Relaxed structures from a DFT study of Ga(NEt2)3 adsorbed on bare Cu(111)

They can include metastable forms and reference structures, such as a clean host or a free molecule. Learned potentials proposed many of the starting structures, and made any amorphous part.

A slab (C12Cu108GaH30N3), relaxed in r2SCAN+rVV10 with the first 54 atoms held:
154
Lattice="13.0813 0 0 -6.5407 11.3288 0 0 0 30" pbc="T T F"
Cu 2.907 0 5
Cu 7.267 0 5
Cu 11.628 0 5
Cu 0.727 1.259 5
Cu 5.087 1.259 5
Cu 9.448 1.259 5
Cu -1.454 2.518 5
Cu 2.907 2.518 5
Cu 7.267 2.518 5
Cu 0.727 3.776 5
Cu 5.087 3.776 5
Cu 9.448 3.776 5
Cu -1.454 5.035 5
Cu 2.907 5.035 5
Cu 7.267 5.035 5
Cu -3.634 6.294 5
Cu 0.727 6.294 5
Cu 5.087 6.294 5
Cu -1.454 7.553 5
Cu 2.907 7.553 5
Cu 7.267 7.553 5
Cu -3.634 8.811 5
Cu 0.727 8.811 5
Cu 5.087 8.811 5
Cu -5.814 10.07 5
Cu -1.454 10.07 5
Cu 2.907 10.07 5
Cu 1.454 0 7.056
Cu 5.814 0 7.056
Cu 10.174 0 7.056
Cu -0.727 1.259 7.056
Cu 3.634 1.259 7.056
Cu 7.994 1.259 7.056
Cu 1.454 2.518 7.056
Cu 5.814 2.518 7.056
Cu 10.174 2.518 7.056
Cu -0.727 3.776 7.056
Cu 3.634 3.776 7.056
Cu 7.994 3.776 7.056
Cu -2.907 5.035 7.056
Cu 1.454 5.035 7.056
Cu 5.814 5.035 7.056
Cu -0.727 6.294 7.056
Cu 3.634 6.294 7.056
Cu 7.994 6.294 7.056
Cu -2.907 7.553 7.056
Cu 1.454 7.553 7.056
Cu 5.814 7.553 7.056
Cu -5.087 8.811 7.056
Cu -0.727 8.811 7.056
Cu 3.634 8.811 7.056
Cu -2.907 10.07 7.056
Cu 1.454 10.07 7.056
Cu 5.814 10.07 7.056
Cu 2.168 1.248 9.097
Cu 6.534 1.242 9.084
Cu 10.9 1.26 9.092
Cu -0.019 2.506 9.09
Cu 4.352 2.506 9.091
Cu 8.733 2.52 9.134
Cu 2.166 3.763 9.095
Cu 6.533 3.763 9.089
Cu -0.033 5.017 9.133
Cu 4.357 5.027 9.087
Cu 8.725 4.992 9.145
Cu -2.178 6.257 9.137
Cu 2.177 6.277 9.085
Cu 6.538 6.281 9.092
Cu -0.008 7.539 9.086
Cu 4.357 7.538 9.092
Cu 8.715 7.533 9.089
Cu -2.195 8.795 9.088
Cu 2.177 8.796 9.087
Cu 6.534 8.798 9.094
Cu -4.37 10.058 9.092
Cu -0.013 10.052 9.084
Cu 4.353 10.055 9.094
Cu -2.194 11.315 9.085
Cu 2.175 11.316 9.088
Cu 6.531 11.32 9.099
Cu 10.876 3.795 9.215
Cu 0.722 1.231 11.131
Cu 5.058 1.23 11.114
Cu 9.449 1.194 11.108
Cu 2.903 2.492 11.136
Cu 7.219 2.487 11.091
Cu 0.737 3.728 11.116
Cu 5.06 3.761 11.124
Cu 2.909 5.014 11.117
Cu 7.228 5.024 11.118
Cu 0.76 6.306 11.094
Cu 5.075 6.276 11.139
Cu 9.42 6.289 11.116
Cu 2.913 7.538 11.131
Cu 7.251 7.535 11.135
Cu -1.459 7.565 11.097
Cu -3.653 8.797 11.127
Cu 0.732 8.807 11.114
Cu 5.081 8.787 11.131
Cu 2.899 10.036 11.135
Cu 7.259 10.042 11.128
Cu -1.469 10.066 11.115
Cu -3.649 11.305 11.134
Cu 0.714 11.295 11.108
Cu 5.076 11.297 11.12
Cu 11.624 2.494 11.162
Cu 9.378 3.708 11.419
Cu -1.414 5.079 11.406
H -1.049 8.084 13.123
H 6.761 2.214 13.155
H 0.143 1.359 13.316
Ga -1.895 3.449 13.423
H 0.733 4.255 13.449
H 0.901 6.004 13.436
H 9.227 1.401 13.468
N 9.193 3.494 13.531
N -1.094 5.274 13.495
H 8.705 5.524 13.616
H 4.715 11.174 13.703
H 7.354 4.462 13.836
H -2.789 6.443 13.825
C 0.326 5.177 13.892
H 6.259 10.372 14.031
C 7.25 1.953 14.108
C 8.748 2.187 14.071
C 8.409 4.598 14.112
C -1.78 6.354 14.228
C -1.128 7.723 14.161
H 7.048 0.894 14.283
C -0.244 1.189 14.335
C 5.588 11.169 14.368
H -0.122 7.749 14.58
N -1.054 2.334 14.697
H -1.746 8.449 14.695
H 6.749 2.532 14.885
H 0.652 1.143 14.972
H 9.13 2.055 15.089
H -1.878 6.077 15.286
C 0.592 5.151 15.39
H 5.24 10.911 15.371
C 8.514 4.754 15.622
H 1.641 4.9 15.562
H -0.021 4.389 15.866
H 9.546 4.925 15.933
H 7.92 5.612 15.945
H 0.399 6.112 15.867
C 11.472 2.264 16.041
H 10.701 1.481 16.14
H 10.964 3.212 16.25
H 8.144 3.875 16.153
H -0.166 0.999 17.073
C -0.574 2.008 17.138
H 0.259 2.709 17.083
H -1.049 2.108 18.116

A slab (C12Cu108GaH30N3), relaxed in r2SCAN+rVV10 with the first 54 atoms held:
154
Lattice="13.0813 0 0 -6.5407 11.3288 0 0 0 30" pbc="T T F"
Cu 2.907 0 5
Cu 7.267 0 5
Cu 11.628 0 5
Cu 0.727 1.259 5
Cu 5.087 1.259 5
Cu 9.448 1.259 5
Cu -1.454 2.518 5
Cu 2.907 2.518 5
Cu 7.267 2.518 5
Cu 0.727 3.776 5
Cu 5.087 3.776 5
Cu 9.448 3.776 5
Cu -1.454 5.035 5
Cu 2.907 5.035 5
Cu 7.267 5.035 5
Cu -3.634 6.294 5
Cu 0.727 6.294 5
Cu 5.087 6.294 5
Cu -1.454 7.553 5
Cu 2.907 7.553 5
Cu 7.267 7.553 5
Cu -3.634 8.811 5
Cu 0.727 8.811 5
Cu 5.087 8.811 5
Cu -5.814 10.07 5
Cu -1.454 10.07 5
Cu 2.907 10.07 5
Cu 1.454 0 7.056
Cu 5.814 0 7.056
Cu 10.174 0 7.056
Cu -0.727 1.259 7.056
Cu 3.634 1.259 7.056
Cu 7.994 1.259 7.056
Cu 1.454 2.518 7.056
Cu 5.814 2.518 7.056
Cu 10.174 2.518 7.056
Cu -0.727 3.776 7.056
Cu 3.634 3.776 7.056
Cu 7.994 3.776 7.056
Cu -2.907 5.035 7.056
Cu 1.454 5.035 7.056
Cu 5.814 5.035 7.056
Cu -0.727 6.294 7.056
Cu 3.634 6.294 7.056
Cu 7.994 6.294 7.056
Cu -2.907 7.553 7.056
Cu 1.454 7.553 7.056
Cu 5.814 7.553 7.056
Cu -5.087 8.811 7.056
Cu -0.727 8.811 7.056
Cu 3.634 8.811 7.056
Cu -2.907 10.07 7.056
Cu 1.454 10.07 7.056
Cu 5.814 10.07 7.056
Cu 6.535 1.245 9.096
Cu 2.172 1.25 9.091
Cu 10.901 1.27 9.134
Cu -0.037 2.502 9.136
Cu 4.354 2.504 9.094
Cu 8.723 2.517 9.095
Cu 2.169 3.764 9.086
Cu 6.537 3.761 9.096
Cu -0.037 5.023 9.139
Cu 4.357 5.02 9.092
Cu 8.723 5.01 9.098
Cu -2.182 6.259 9.135
Cu 2.174 6.275 9.088
Cu 6.534 6.279 9.092
Cu -0.007 7.543 9.085
Cu 4.351 7.537 9.091
Cu 8.714 7.536 9.09
Cu -2.191 8.803 9.084
Cu 2.17 8.792 9.089
Cu 6.528 8.797 9.086
Cu -4.369 10.064 9.086
Cu -0.009 10.057 9.092
Cu 4.347 10.055 9.085
Cu -2.185 11.319 9.091
Cu 2.173 11.318 9.092
Cu 6.532 11.318 9.085
Cu -2.156 3.76 9.221
Cu 0.736 1.221 11.108
Cu 5.075 1.243 11.136
Cu 9.402 1.233 11.105
Cu 2.903 2.498 11.133
Cu 7.248 2.497 11.122
Cu 0.738 3.751 11.1
Cu 5.069 3.755 11.131
Cu 2.907 5.016 11.12
Cu 7.24 5.018 11.118
Cu 0.735 6.305 11.094
Cu 5.07 6.273 11.131
Cu 9.394 6.286 11.109
Cu 2.902 7.536 11.134
Cu 7.235 7.54 11.122
Cu -1.457 7.583 11.095
Cu -3.649 8.808 11.107
Cu 0.722 8.807 11.132
Cu 5.07 8.78 11.132
Cu 2.888 10.04 11.117
Cu 7.262 10.034 11.113
Cu -1.466 10.067 11.132
Cu -3.635 11.31 11.127
Cu 0.705 11.307 11.135
Cu 5.081 11.264 11.091
Cu 9.433 3.757 11.193
Cu 11.64 2.436 11.434
Cu -1.502 5.072 11.389
H 0.716 0.401 13.211
H 9.212 6.589 13.194
H 7.891 2.773 13.322
H 0.528 4.518 13.262
H 11.069 0.04 13.447
H 9.716 1.149 13.362
H 0.544 6.261 13.386
H -1.426 7.485 13.375
N 11.579 2.093 13.526
Ga 10.553 3.814 13.507
N -1.353 5.395 13.567
H 6.905 5.048 13.747
C 0.094 5.35 13.829
C 10.674 0.976 13.877
H 0.429 2.78 13.923
H 5.758 3.728 14.021
C -1.855 6.703 14.034
C -3.352 6.886 14.12
C 0.479 0.683 14.248
C -0.249 2.015 14.3
C 7.827 3.179 14.344
H -3.576 7.944 14.273
C 6.682 4.186 14.387
N 9.123 3.704 14.719
H 6.452 11.188 14.683
H 1.429 0.766 14.78
H 9.281 6.308 14.925
H 7.573 2.32 14.992
H -1.439 6.913 15.028
H 1.658 5.216 15.276
C 0.566 5.253 15.276
C 10.383 0.753 15.355
H -0.449 2.257 15.354
H 6.496 4.554 15.398
H 3.149 11.243 15.449
H 9.919 1.633 15.795
H 0.196 4.353 15.763
H 11.279 0.502 15.925
H 0.269 6.115 15.874
C 9.155 4.094 16.115
H -2.051 5.175 16.169
H 8.542 4.991 16.309
H -1.903 3.456 16.543
H 8.675 3.292 16.704
C 10.545 4.337 16.666
H -2.588 4.568 17.732

The free adsorbate (C12GaH30N3), relaxed in r2SCAN+rVV10:
46
C12GaH30N3
Ga -0.001 0.005 0
C 1.987 -3.173 -1.241
C 2.086 -1.917 -0.38
N 0.851 -1.573 0.304
C 0.321 -2.562 1.227
C 1.266 -2.904 2.375
H 1.797 -4.063 -0.639
H 2.921 -3.337 -1.783
H 1.177 -3.077 -1.967
H 2.362 -1.073 -1.018
H 2.914 -2.041 0.335
H -0.609 -2.166 1.643
H 0.049 -3.491 0.703
H 0.784 -3.593 3.071
H 2.18 -3.383 2.019
H 1.549 -2.001 2.921
C 1.095 2.794 -2.602
C 0.375 2.541 -1.28
N 0.958 1.472 -0.487
C 2.345 1.641 -0.089
C 2.599 2.883 0.759
H 2.115 3.15 -2.446
H 1.143 1.877 -3.194
H 0.567 3.554 -3.182
H 0.337 3.483 -0.712
H -0.664 2.273 -1.491
H 2.638 0.757 0.485
H 3.009 1.667 -0.966
H 2.403 3.801 0.202
H 3.641 2.914 1.085
H 1.96 2.881 1.644
C -3.681 -0.884 -1.136
C -2.659 -1.052 -0.015
N -1.807 0.108 0.186
C -2.471 1.351 0.54
C -3.264 1.281 1.842
H -4.405 -0.099 -0.911
H -4.239 -1.812 -1.283
H -3.184 -0.626 -2.074
H -3.189 -1.32 0.912
H -2.015 -1.903 -0.252
H -1.704 2.124 0.637
H -3.141 1.687 -0.267
H -4.1 0.583 1.771
H -3.677 2.262 2.087
H -2.623 0.959 2.665

A slab (C12Cu108GaH30N3), relaxed in rev-vdW-DF2 with the first 54 atoms held:
154
Lattice="13.2553 0 0 -6.6277 11.4794 0 0 0 30.399" pbc="T T F"
Cu 2.946 0 5.066
Cu 7.364 0 5.066
Cu 11.783 0 5.066
Cu 0.737 1.276 5.066
Cu 5.155 1.276 5.066
Cu 9.574 1.276 5.066
Cu -1.473 2.551 5.066
Cu 2.946 2.551 5.066
Cu 7.364 2.551 5.066
Cu 0.737 3.826 5.066
Cu 5.155 3.826 5.066
Cu 9.574 3.826 5.066
Cu -1.473 5.102 5.066
Cu 2.946 5.102 5.066
Cu 7.364 5.102 5.066
Cu -3.682 6.378 5.066
Cu 0.737 6.378 5.066
Cu 5.155 6.378 5.066
Cu -1.473 7.654 5.066
Cu 2.946 7.654 5.066
Cu 7.364 7.654 5.066
Cu -3.682 8.928 5.066
Cu 0.737 8.928 5.066
Cu 5.155 8.928 5.066
Cu -5.891 10.204 5.066
Cu -1.473 10.204 5.066
Cu 2.946 10.204 5.066
Cu 1.473 0 7.15
Cu 5.891 0 7.15
Cu 10.309 0 7.15
Cu -0.737 1.276 7.15
Cu 3.682 1.276 7.15
Cu 8.1 1.276 7.15
Cu 1.473 2.551 7.15
Cu 5.891 2.551 7.15
Cu 10.309 2.551 7.15
Cu -0.737 3.826 7.15
Cu 3.682 3.826 7.15
Cu 8.1 3.826 7.15
Cu -2.946 5.102 7.15
Cu 1.473 5.102 7.15
Cu 5.891 5.102 7.15
Cu -0.737 6.378 7.15
Cu 3.682 6.378 7.15
Cu 8.1 6.378 7.15
Cu -2.946 7.654 7.15
Cu 1.473 7.654 7.15
Cu 5.891 7.654 7.15
Cu -5.155 8.928 7.15
Cu -0.737 8.928 7.15
Cu 3.682 8.928 7.15
Cu -2.946 10.204 7.15
Cu 1.473 10.204 7.15
Cu 5.891 10.204 7.15
Cu 2.195 1.26 9.214
Cu 6.618 1.253 9.198
Cu 11.043 1.276 9.215
Cu -0.03 2.535 9.212
Cu 4.408 2.535 9.209
Cu 2.193 3.809 9.21
Cu 6.618 3.811 9.203
Cu 4.414 5.09 9.205
Cu 2.206 6.358 9.201
Cu 6.624 6.362 9.209
Cu -0.011 7.637 9.2
Cu 4.413 7.636 9.213
Cu 8.83 7.628 9.209
Cu -2.226 8.908 9.207
Cu 2.204 8.911 9.208
Cu 6.62 8.91 9.215
Cu -4.43 10.186 9.213
Cu -0.015 10.182 9.203
Cu 4.409 10.187 9.215
Cu -2.226 11.46 9.204
Cu 2.202 11.463 9.207
Cu 6.615 11.466 9.216
Cu 8.851 2.552 9.254
Cu -0.038 5.079 9.25
Cu 8.841 5.054 9.265
Cu -2.208 6.332 9.258
Cu 11.019 3.84 9.359
Cu 7.31 2.514 11.222
Cu 0.745 3.767 11.248
Cu 0.765 6.385 11.227
Cu -1.482 7.656 11.243
Cu 0.727 1.241 11.273
Cu 5.122 1.238 11.26
Cu 9.569 1.203 11.257
Cu 2.939 2.517 11.284
Cu 11.769 2.514 11.344
Cu 5.123 3.805 11.27
Cu 2.944 5.075 11.262
Cu 7.321 5.084 11.26
Cu 5.14 6.354 11.289
Cu 9.548 6.36 11.268
Cu 2.948 7.631 11.281
Cu 7.347 7.627 11.286
Cu -3.701 8.903 11.283
Cu 0.735 8.917 11.264
Cu 5.145 8.898 11.282
Cu -1.492 10.188 11.27
Cu 2.935 10.164 11.289
Cu 7.353 10.17 11.278
Cu -3.701 11.448 11.285
Cu 0.719 11.439 11.256
Cu 5.142 11.442 11.274
Cu 9.49 3.751 11.598
Cu -1.429 5.137 11.582
H 6.798 2.381 13.314
H -0.878 8.057 13.38
H 0.754 4.203 13.52
H 9.223 1.444 13.643
H 0.279 1.609 13.626
H 0.947 5.955 13.599
Ga -1.95 3.443 13.651
N 9.302 3.543 13.747
N -1.06 5.253 13.683
H 8.935 5.606 13.837
H 5.222 11.222 13.922
H 7.511 4.619 14.043
C 0.373 5.109 14.035
H -2.712 6.483 14.063
C 7.264 2.097 14.28
C 8.778 2.249 14.26
C 8.578 4.691 14.33
H 6.898 10.722 14.267
C -0.99 7.691 14.419
H 7.003 1.044 14.462
C -1.698 6.342 14.458
C -0.116 1.35 14.628
C 6.072 11.365 14.613
H 0.014 7.673 14.866
N -1.155 2.312 14.964
H -1.595 8.436 14.958
H 6.783 2.71 15.057
H 0.747 1.462 15.318
H 9.137 2.074 15.287
C 0.706 4.992 15.521
H -1.8 6.035 15.517
H 1.786 4.809 15.628
H 5.762 11.009 15.607
C 8.68 4.836 15.847
H 0.164 4.146 15.961
H 0.467 5.906 16.082
H 10.815 1.121 16.196
C 11.416 2.056 16.226
H 9.727 4.925 16.174
H 8.149 5.745 16.167
H 10.703 2.876 16.404
H 8.23 3.983 16.376
H -0.209 1.125 17.368
C -0.91 1.968 17.445
H -0.323 2.888 17.576
H 11.74 1.815 18.351

A slab (C12Cu108GaH30N3), relaxed in vdW-DF2 with the first 54 atoms held:
154
Lattice="13.7917 0 0 -6.8958 11.9439 0 0 0 31.629" pbc="T T F"
Cu 3.065 0 5.271
Cu 7.662 0 5.271
Cu 12.259 0 5.271
Cu 0.766 1.327 5.271
Cu 5.363 1.327 5.271
Cu 9.961 1.327 5.271
Cu -1.533 2.655 5.271
Cu 3.065 2.655 5.271
Cu 7.662 2.655 5.271
Cu 0.767 3.981 5.271
Cu 5.363 3.981 5.271
Cu 9.961 3.981 5.271
Cu -1.533 5.308 5.271
Cu 3.065 5.308 5.271
Cu 7.662 5.308 5.271
Cu -3.831 6.636 5.271
Cu 0.766 6.636 5.271
Cu 5.363 6.636 5.271
Cu -1.533 7.963 5.271
Cu 3.065 7.963 5.271
Cu 7.662 7.963 5.271
Cu -3.831 9.289 5.271
Cu 0.767 9.289 5.271
Cu 5.363 9.289 5.271
Cu -6.13 10.617 5.271
Cu -1.533 10.617 5.271
Cu 3.065 10.617 5.271
Cu 1.533 0 7.439
Cu 6.13 0 7.439
Cu 10.726 0 7.439
Cu -0.766 1.327 7.439
Cu 3.831 1.327 7.439
Cu 8.428 1.327 7.439
Cu 1.533 2.655 7.439
Cu 6.13 2.655 7.439
Cu 10.726 2.655 7.439
Cu -0.766 3.981 7.439
Cu 3.831 3.981 7.439
Cu 8.428 3.981 7.439
Cu -3.065 5.308 7.439
Cu 1.533 5.308 7.439
Cu 6.13 5.308 7.439
Cu -0.767 6.636 7.439
Cu 3.831 6.636 7.439
Cu 8.428 6.636 7.439
Cu -3.065 7.963 7.439
Cu 1.533 7.963 7.439
Cu 6.13 7.963 7.439
Cu -5.363 9.289 7.439
Cu -0.767 9.289 7.439
Cu 3.831 9.289 7.439
Cu -3.065 10.617 7.439
Cu 1.533 10.617 7.439
Cu 6.13 10.617 7.439
Cu 2.275 1.304 9.582
Cu 6.878 1.291 9.56
Cu 11.489 1.336 9.597
Cu -0.054 2.633 9.589
Cu 4.58 2.629 9.577
Cu 9.213 2.654 9.633
Cu 2.276 3.955 9.573
Cu 6.882 3.959 9.567
Cu 9.198 5.243 9.641
Cu -0.058 5.271 9.628
Cu 4.588 5.287 9.574
Cu -2.304 6.566 9.637
Cu 2.295 6.606 9.563
Cu 6.889 6.61 9.578
Cu -0.018 7.936 9.562
Cu 4.589 7.937 9.584
Cu 9.185 7.922 9.579
Cu -2.325 9.258 9.571
Cu 2.291 9.262 9.577
Cu 6.885 9.259 9.586
Cu -4.616 10.587 9.583
Cu -0.022 10.582 9.57
Cu 4.584 10.594 9.584
Cu -2.326 11.914 9.573
Cu 2.287 11.917 9.569
Cu 6.875 11.922 9.583
Cu 11.458 3.987 9.824
Cu 9.947 1.221 11.695
Cu 0.748 1.278 11.724
Cu 5.315 1.271 11.718
Cu 3.05 2.603 11.744
Cu 7.579 2.596 11.657
Cu 0.778 3.904 11.687
Cu 5.321 3.944 11.731
Cu 3.058 5.267 11.72
Cu 7.611 5.272 11.721
Cu 0.803 6.641 11.662
Cu 9.928 6.585 11.73
Cu 3.066 7.926 11.744
Cu -1.55 7.958 11.682
Cu -3.86 9.244 11.741
Cu 5.35 9.244 11.746
Cu 0.759 9.265 11.722
Cu -1.563 10.585 11.728
Cu 3.05 10.557 11.749
Cu 7.644 10.566 11.739
Cu -3.863 11.894 11.746
Cu 0.736 11.883 11.707
Cu 5.347 11.892 11.732
Cu 5.343 6.596 11.75
Cu 7.641 7.917 11.751
Cu 12.235 2.61 11.919
Cu -1.466 5.362 12.146
Cu 9.82 3.851 12.182
H 7.218 2.36 13.982
H -1.069 8.22 14.041
H 0.733 4.414 14.194
H 9.653 1.475 14.263
Ga -2.015 3.515 14.345
N -1.135 5.385 14.338
H 0.849 6.157 14.281
H 0.345 1.807 14.377
N 9.721 3.578 14.427
H 9.324 5.638 14.593
H 5.673 11.76 14.586
C 0.322 5.292 14.705
H -2.834 6.565 14.708
H 7.923 4.633 14.803
C 7.682 2.064 14.928
C 9.209 2.241 14.908
H -6.427 11.369 14.932
H 7.448 1.008 15.09
C 8.984 4.716 15.062
C -1.829 6.469 15.113
C -1.173 7.861 15.069
C -0.051 1.497 15.35
C 6.498 11.937 15.283
H -0.185 7.885 15.532
H -1.813 8.57 15.601
N -1.167 2.398 15.695
H 7.206 2.639 15.725
H 9.572 2.04 15.919
H 0.773 1.636 16.067
C 0.663 5.189 16.206
H -1.929 6.169 16.164
H 1.744 5.055 16.307
H 6.21 11.538 16.258
C 9.116 4.833 16.595
H 0.165 4.333 16.657
H 0.391 6.091 16.758
H 11.412 1.084 16.891
C 11.916 2.062 16.946
H 10.161 4.927 16.902
H 8.584 5.725 16.938
H 11.136 2.809 17.103
H 8.687 3.971 17.11
H -0.196 1.297 18.149
C -0.971 2.063 18.203
H -0.485 3.031 18.339
H 12.21 1.857 19.086

The free adsorbate (C12GaH30N3), relaxed in rev-vdW-DF2:
46
C12GaH30N3
Ga -0.12 0.02 0.122
C 1.048 0.831 3.558
C -0.304 0.854 2.837
N -0.512 -0.247 1.905
C -0.644 -1.556 2.527
C -1.436 -2.539 1.673
H 1.174 -0.087 4.151
H 1.14 1.688 4.243
H 1.873 0.881 2.83
H -0.396 1.803 2.286
H -1.116 0.844 3.594
H 0.338 -2.01 2.787
H -1.17 -1.416 3.492
H -1.523 -3.51 2.182
H -2.449 -2.152 1.483
H -0.949 -2.708 0.701
C 1.509 2.244 -1.641
C -0.015 2.268 -1.714
N -0.635 1.663 -0.544
C -1.915 2.234 -0.149
C -3.065 1.959 -1.124
H 1.951 2.695 -2.541
H 1.86 2.8 -0.759
H 1.886 1.213 -1.565
H -0.353 3.321 -1.768
H -0.339 1.801 -2.669
H -2.186 1.835 0.842
H -1.8 3.332 -0.028
H -2.842 2.35 -2.128
H -3.994 2.436 -0.776
H -3.246 0.877 -1.213
C 3.158 -1.603 -0.447
C 1.729 -2.121 -0.256
N 0.697 -1.301 -0.874
C 0.656 -1.337 -2.33
C -0.763 -1.209 -2.874
H 3.415 -1.524 -1.514
H 3.887 -2.279 0.025
H 3.27 -0.605 0.005
H 1.662 -3.152 -0.662
H 1.52 -2.199 0.824
H 1.298 -0.561 -2.801
H 1.078 -2.308 -2.653
H -1.392 -2.034 -2.509
H -0.763 -1.227 -3.974
H -1.226 -0.263 -2.555

The free adsorbate (C12GaH30N3), relaxed in vdW-DF2:
46
C12GaH30N3
Ga -0.118 0.028 0.14
C 1.075 0.843 3.56
C -0.324 0.839 2.903
N -0.555 -0.258 1.944
C -0.653 -1.598 2.555
C -1.512 -2.57 1.73
H 1.259 -0.08 4.115
H 1.17 1.68 4.257
H 1.854 0.941 2.797
H -0.469 1.79 2.384
H -1.089 0.784 3.691
H 0.334 -2.055 2.735
H -1.114 -1.475 3.544
H -1.576 -3.538 2.233
H -2.523 -2.174 1.608
H -1.087 -2.734 0.737
C 1.556 2.314 -1.65
C 0.02 2.284 -1.744
N -0.608 1.708 -0.541
C -1.91 2.294 -0.171
C -3.072 1.954 -1.133
H 1.987 2.751 -2.555
H 1.874 2.906 -0.789
H 1.967 1.307 -1.541
H -0.343 3.314 -1.85
H -0.273 1.761 -2.67
H -2.173 1.947 0.832
H -1.803 3.387 -0.113
H -2.859 2.292 -2.15
H -3.996 2.438 -0.804
H -3.242 0.874 -1.162
C 3.17 -1.594 -0.428
C 1.738 -2.158 -0.28
N 0.678 -1.33 -0.885
C 0.649 -1.327 -2.361
C -0.782 -1.257 -2.921
H 3.438 -1.463 -1.479
H 3.899 -2.271 0.025
H 3.251 -0.621 0.067
H 1.701 -3.161 -0.73
H 1.519 -2.284 0.785
H 1.247 -0.509 -2.796
H 1.116 -2.258 -2.705
H -1.369 -2.112 -2.577
H -0.766 -1.26 -4.014
H -1.29 -0.345 -2.598
